Relaxed structures from a DFT study of NF3 adsorbed on amorphous SiO2 with 4.1 Si-CH3 per nm²

They can include metastable forms and reference structures, such as a clean host or a free molecule. Learned potentials proposed many of the starting structures, and made any amorphous part.

A slab (C6F3H24NO54Si29), relaxed in r2SCAN+rVV10 with the first 34 atoms held:
117
Lattice="12.0481 0 0 -0.1842 12.0409 0 0 0 28" pbc="T T F"
H 6.495 8.504 5
H 1.397 2.37 5.221
H 5.891 4.253 5.189
H 11.44 11.547 5.236
O 0.269 11.591 5.618
O 0.771 2.226 5.933
O 8.161 3.645 6.092
H 10.633 4.226 6.212
Si 6.606 3.958 6.436
Si 6.571 8.685 6.449
Si 0.771 0.764 6.654
O 7.192 10.182 6.744
H 2.94 4.14 6.884
Si 9.444 3.98 7.027
O 5.941 2.668 7.147
O 7.549 7.546 7.092
O 5.076 8.57 7.086
O 2.237 0.405 7.21
O 6.488 5.182 7.481
O 9.145 0.083 7.704
O 11.695 0.874 7.784
O 9.067 5.368 7.81
O 3.884 10.753 7.875
O 9.703 2.679 7.951
Si 7.654 6.183 7.968
Si 7.948 10.878 8
Si 3.326 0.06 8.346
Si 10.2 1.178 8.301
Si 4.285 9.267 8.312
O 8.806 9.659 8.647
O 2.967 8.441 8.835
O 6.863 11.426 9.101
O 5.329 9.28 9.562
O 2.308 11.819 9.685
Si 3 4.307 8.333
O 2.997 5.901 8.478
O 4.469 1.164 8.658
Si 5.357 2.516 8.666
O 4.369 3.745 8.982
O 1.78 3.634 9.166
O 7.33 6.449 9.531
Si 2.848 7.031 9.592
O 6.511 2.615 9.817
O 10.333 1.085 9.901
Si 9.219 9.48 10.205
O 1.416 6.818 10.326
O 10.697 10.045 10.44
O 11.703 3.275 10.568
O 4.14 7.034 10.586
Si 1.273 3.344 10.679
O 9.038 7.968 10.717
Si 7.105 11.453 10.711
O 9.015 3.143 10.817
Si 10.439 2.337 10.928
Si 4.976 8.402 10.917
Si 7.575 2.399 11.024
Si 7.697 7.085 10.969
Si 2.023 0.325 11.128
O 7.935 0.834 11.06
O 8.196 10.346 11.094
O 1.968 1.96 11.207
O 0.335 11.863 11.347
O 6.416 7.96 11.514
O 1.638 4.601 11.674
Si 11.456 10.616 11.745
O 5.883 11.231 11.745
F 4.707 4.33 11.839
Si 1.164 6.165 11.797
O 3.967 9.261 11.844
O 8.042 5.999 12.094
O 0.338 9.371 12.188
O 2.79 11.675 12.249
O 10.738 1.782 12.403
O 11.715 6.22 12.43
O 7.063 2.706 12.539
O 1.948 7.215 12.783
Si 3.382 10.318 12.93
O 10.417 11.202 12.862
N 4.68 4.203 13.208
H 10.389 4.328 13.166
H 8.905 3.469 13.294
Si 1.166 8.561 13.319
F 3.866 3.1 13.378
Si 5.999 11.188 13.407
Si 10.334 0.662 13.503
F 3.835 5.242 13.574
Si 8.573 5.861 13.641
H 7.119 9.069 13.677
H 8.318 10.349 13.715
C 9.475 4.256 13.754
O 6.225 0.664 13.943
O 8.775 0.972 13.86
Si 7.362 1.802 13.902
O 2.269 9.591 13.863
O 4.566 10.665 13.944
Si 11.331 6.66 13.993
O 9.74 6.974 13.994
C 7.316 10.079 14.037
O 0.067 8.051 14.384
H 6.366 5.419 14.64
H 6.734 7.141 14.624
H 0.383 0.72 14.759
H 9.742 3.969 14.77
H -0.039 4.398 14.806
C 7.159 6.149 14.792
C 11.373 0.834 15.007
H 7.282 10.067 15.129
C -0.076 5.411 15.203
H 11.237 1.811 15.475
C 7.136 2.744 15.465
H 6.106 3.102 15.518
H 0.941 5.705 15.474
H 7.801 3.583 15.63
H 11.121 0.067 15.742
H 7.48 6.098 15.835
H 11.383 5.399 16.122
H 7.271 2.031 16.283

A slab (C6F3H24NO54Si29), relaxed in r2SCAN+rVV10 with the first 34 atoms held:
117
Lattice="12.0481 0 0 -0.1842 12.0409 0 0 0 28" pbc="T T F"
H 6.495 8.504 5
H 1.397 2.37 5.221
H 5.891 4.253 5.189
H 11.44 11.547 5.236
O 0.269 11.591 5.618
O 0.771 2.226 5.933
O 8.161 3.645 6.092
H 10.633 4.226 6.212
Si 6.606 3.958 6.436
Si 6.571 8.685 6.449
Si 0.771 0.764 6.654
O 7.192 10.182 6.744
H 2.94 4.14 6.884
Si 9.444 3.98 7.027
O 5.941 2.668 7.147
O 7.549 7.546 7.092
O 5.076 8.57 7.086
O 2.237 0.405 7.21
O 6.488 5.182 7.481
O 9.145 0.083 7.704
O 11.695 0.874 7.784
O 9.067 5.368 7.81
O 3.884 10.753 7.875
O 9.703 2.679 7.951
Si 7.654 6.183 7.968
Si 7.948 10.878 8
Si 3.326 0.06 8.346
Si 10.2 1.178 8.301
Si 4.285 9.267 8.312
O 8.806 9.659 8.647
O 2.967 8.441 8.835
O 6.863 11.426 9.101
O 5.329 9.28 9.562
O 2.308 11.819 9.685
Si 2.996 4.303 8.335
O 2.981 5.897 8.482
O 4.468 1.166 8.659
Si 5.357 2.519 8.666
O 4.368 3.747 8.985
O 1.782 3.619 9.17
O 7.331 6.454 9.527
Si 2.848 7.031 9.595
O 6.514 2.624 9.814
O 10.334 1.085 9.901
Si 9.222 9.486 10.204
O 1.42 6.822 10.341
O 10.702 10.047 10.44
O 11.713 3.268 10.585
O 4.148 7.028 10.58
Si 1.284 3.338 10.689
O 9.046 7.974 10.715
Si 7.104 11.457 10.711
O 9.02 3.142 10.818
Si 10.442 2.332 10.933
Si 4.984 8.395 10.916
Si 7.574 2.409 11.024
Si 7.708 7.086 10.963
Si 2.025 0.317 11.13
O 7.925 0.841 11.064
O 8.2 10.354 11.093
O 1.98 1.954 11.224
O 0.336 11.862 11.355
O 6.427 7.957 11.512
O 1.661 4.598 11.675
Si 11.458 10.612 11.75
O 5.882 11.227 11.744
Si 1.173 6.158 11.808
O 3.979 9.244 11.856
O 8.068 5.988 12.07
O 0.341 9.366 12.192
O 2.793 11.653 12.24
O 10.735 1.771 12.406
O 11.724 6.202 12.445
O 7.058 2.728 12.535
O 1.955 7.204 12.799
Si 3.385 10.304 12.933
O 10.413 11.194 12.864
H 10.403 4.32 13.158
H 8.93 3.441 13.289
Si 1.165 8.553 13.325
Si 5.992 11.2 13.405
Si 10.32 0.654 13.504
F 4.056 2.975 13.465
Si 8.573 5.838 13.623
C 9.487 4.24 13.744
H 7.094 9.081 13.714
H 8.31 10.346 13.701
O 8.758 0.969 13.849
O 6.204 0.683 13.925
Si 7.351 1.815 13.893
O 2.272 9.581 13.868
O 4.562 10.672 13.948
Si 11.326 6.651 14.004
O 9.732 6.953 14.001
C 7.31 10.098 14.046
N 3.179 2.156 14.141
F 2.089 3.001 14.319
H 6.298 5.43 14.447
O 0.059 8.047 14.384
H 6.75 7.125 14.614
C 7.114 6.101 14.723
H 0.358 0.675 14.775
H 9.756 3.966 14.762
H 11.962 4.395 14.873
C 11.351 0.821 15.015
H 7.292 10.113 15.138
C 11.96 5.42 15.235
F 3.724 2.147 15.412
H 11.24 1.808 15.468
C 7.139 2.753 15.459
H 6.157 3.226 15.471
H 0.941 5.692 15.482
H 7.887 3.509 15.671
H 11.074 0.071 15.759
H 7.352 5.943 15.776
H 11.384 5.455 16.163
H 7.154 2.018 16.268

A slab (C6F3H24NO54Si29), relaxed in r2SCAN+rVV10 with the first 34 atoms held:
117
Lattice="12.0481 0 0 -0.1842 12.0409 0 0 0 28" pbc="T T F"
H 6.495 8.504 5
H 1.397 2.37 5.221
H 5.891 4.253 5.189
H 11.44 11.547 5.236
O 0.269 11.591 5.618
O 0.771 2.226 5.933
O 8.161 3.645 6.092
H 10.633 4.226 6.212
Si 6.606 3.958 6.436
Si 6.571 8.685 6.449
Si 0.771 0.764 6.654
O 7.192 10.182 6.744
H 2.94 4.14 6.884
Si 9.444 3.98 7.027
O 5.941 2.668 7.147
O 7.549 7.546 7.092
O 5.076 8.57 7.086
O 2.237 0.405 7.21
O 6.488 5.182 7.481
O 9.145 0.083 7.704
O 11.695 0.874 7.784
O 9.067 5.368 7.81
O 3.884 10.753 7.875
O 9.703 2.679 7.951
Si 7.654 6.183 7.968
Si 7.948 10.878 8
Si 3.326 0.06 8.346
Si 10.2 1.178 8.301
Si 4.285 9.267 8.312
O 8.806 9.659 8.647
O 2.967 8.441 8.835
O 6.863 11.426 9.101
O 5.329 9.28 9.562
O 2.308 11.819 9.685
Si 2.995 4.305 8.336
O 2.978 5.898 8.486
O 4.467 1.166 8.659
Si 5.355 2.519 8.665
O 4.369 3.748 8.984
O 1.784 3.615 9.17
O 7.332 6.453 9.527
Si 2.845 7.032 9.6
O 6.512 2.618 9.813
O 10.339 1.093 9.901
Si 9.219 9.483 10.206
O 1.422 6.822 10.353
O 10.696 10.052 10.449
O 11.718 3.278 10.588
O 4.149 7.03 10.581
Si 1.291 3.344 10.693
O 9.044 7.972 10.714
Si 7.105 11.459 10.711
O 9.017 3.149 10.811
Si 10.443 2.348 10.922
Si 4.987 8.394 10.916
Si 7.575 2.408 11.02
Si 7.708 7.081 10.965
Si 2.022 0.319 11.128
O 7.936 0.841 11.062
O 8.198 10.355 11.095
O 1.982 1.953 11.221
O 0.332 11.864 11.354
O 6.429 7.958 11.511
O 1.679 4.599 11.674
O 5.883 11.241 11.745
Si 1.185 6.156 11.825
Si 11.463 10.609 11.753
O 3.986 9.25 11.856
O 8.067 5.982 12.068
O 0.342 9.369 12.2
O 2.791 11.658 12.239
O 10.727 1.778 12.397
O 7.054 2.722 12.531
O 11.739 6.191 12.466
O 1.965 7.214 12.803
Si 3.383 10.304 12.931
O 10.418 11.202 12.873
H 10.405 4.318 13.17
H 8.922 3.454 13.278
Si 1.166 8.552 13.335
Si 5.991 11.202 13.407
Si 10.281 0.654 13.45
H 3.585 2.029 13.523
Si 8.575 5.843 13.625
C 9.484 4.241 13.748
H 7.082 9.079 13.707
H 8.306 10.335 13.713
O 6.208 0.686 13.932
O 8.754 0.967 13.855
Si 7.347 1.824 13.897
O 2.271 9.589 13.868
O 4.556 10.689 13.946
Si 11.325 6.649 14.023
O 9.731 6.965 13.983
C 7.301 10.092 14.046
H 6.29 5.453 14.441
O 0.059 8.05 14.389
C 3.187 1.971 14.534
H 2.589 1.067 14.645
F 3.111 4.235 14.629
H 6.761 7.139 14.619
F 11.162 0.829 14.746
N 2.27 3.09 14.689
C 7.114 6.111 14.721
H 9.748 3.949 14.762
H 11.945 4.404 14.933
H 7.275 10.1 15.139
H 3.984 2.003 15.275
C 11.922 5.434 15.277
C 7.128 2.769 15.456
H 6.151 3.255 15.451
H 0.894 5.709 15.551
H 7.88 3.519 15.672
H 7.348 5.947 15.774
F 1.933 3.065 16.064
H 11.32 5.481 16.188
H 7.128 2.04 16.27

A slab (C6F3H24NO54Si29), relaxed in r2SCAN+rVV10 with the first 34 atoms held:
117
Lattice="12.0481 0 0 -0.1842 12.0409 0 0 0 28" pbc="T T F"
H 6.495 8.504 5
H 1.397 2.37 5.221
H 5.891 4.253 5.189
H 11.44 11.547 5.236
O 0.269 11.591 5.618
O 0.771 2.226 5.933
O 8.161 3.645 6.092
H 10.633 4.226 6.212
Si 6.606 3.958 6.436
Si 6.571 8.685 6.449
Si 0.771 0.764 6.654
O 7.192 10.182 6.744
H 2.94 4.14 6.884
Si 9.444 3.98 7.027
O 5.941 2.668 7.147
O 7.549 7.546 7.092
O 5.076 8.57 7.086
O 2.237 0.405 7.21
O 6.488 5.182 7.481
O 9.145 0.083 7.704
O 11.695 0.874 7.784
O 9.067 5.368 7.81
O 3.884 10.753 7.875
O 9.703 2.679 7.951
Si 7.654 6.183 7.968
Si 7.948 10.878 8
Si 3.326 0.06 8.346
Si 10.2 1.178 8.301
Si 4.285 9.267 8.312
O 8.806 9.659 8.647
O 2.967 8.441 8.835
O 6.863 11.426 9.101
O 5.329 9.28 9.562
O 2.308 11.819 9.685
Si 2.998 4.304 8.335
O 2.993 5.899 8.477
O 4.469 1.165 8.659
Si 5.358 2.518 8.667
O 4.367 3.744 8.985
O 1.78 3.632 9.173
O 7.323 6.46 9.523
Si 2.854 7.03 9.59
O 6.512 2.625 9.816
O 10.33 1.081 9.9
Si 9.218 9.483 10.206
O 1.423 6.819 10.331
O 10.699 10.037 10.45
O 11.704 3.267 10.572
O 4.147 7.03 10.583
Si 1.273 3.335 10.685
O 9.038 7.971 10.72
Si 7.102 11.458 10.712
O 9.017 3.141 10.816
Si 10.437 2.329 10.931
Si 4.982 8.399 10.918
Si 7.571 2.411 11.03
Si 7.699 7.082 10.962
Si 2.023 0.317 11.131
O 7.919 0.842 11.066
O 8.2 10.356 11.094
O 1.969 1.952 11.214
O 0.337 11.851 11.351
O 6.423 7.957 11.516
O 1.635 4.596 11.681
O 5.881 11.223 11.746
Si 1.167 6.158 11.793
Si 11.453 10.611 11.756
O 3.97 9.247 11.852
O 8.053 5.967 12.052
O 0.329 9.36 12.209
O 2.786 11.658 12.25
O 10.739 1.767 12.401
O 11.698 6.233 12.398
O 7.06 2.733 12.541
O 1.943 7.195 12.796
Si 3.386 10.308 12.935
O 10.419 11.196 12.877
H 10.421 4.34 13.149
H 8.973 3.431 13.31
Si 1.172 8.548 13.325
Si 5.996 11.201 13.408
Si 10.322 0.661 13.511
Si 8.544 5.816 13.611
C 9.512 4.253 13.746
H 7.101 9.079 13.72
H 8.313 10.349 13.708
O 8.758 0.967 13.841
O 6.21 0.683 13.929
Si 7.355 1.818 13.9
Si 11.255 6.718 13.905
O 2.274 9.573 13.872
O 4.566 10.667 13.948
O 9.678 6.991 13.952
C 7.313 10.097 14.049
H 6.266 5.4 14.391
O 0.055 8.021 14.381
H 6.7 7.097 14.557
C 7.069 6.077 14.686
H 0.353 0.717 14.799
H 9.803 4.011 14.765
F 11.693 5.591 14.935
C 11.34 0.85 15.026
H 7.291 10.115 15.142
H 11.207 1.841 15.464
C 7.159 2.757 15.465
H 6.152 3.176 15.514
H 7.874 3.552 15.644
H 7.286 5.923 15.743
H 11.064 0.105 15.775
H 7.249 2.035 16.281
N 9.607 5.273 17.113
F 10.138 3.969 17.27
H 11.471 6.099 17.3
C 10.531 6.126 17.846
H 10.109 7.129 17.814
F 8.459 5.21 17.941
H 10.652 5.78 18.872
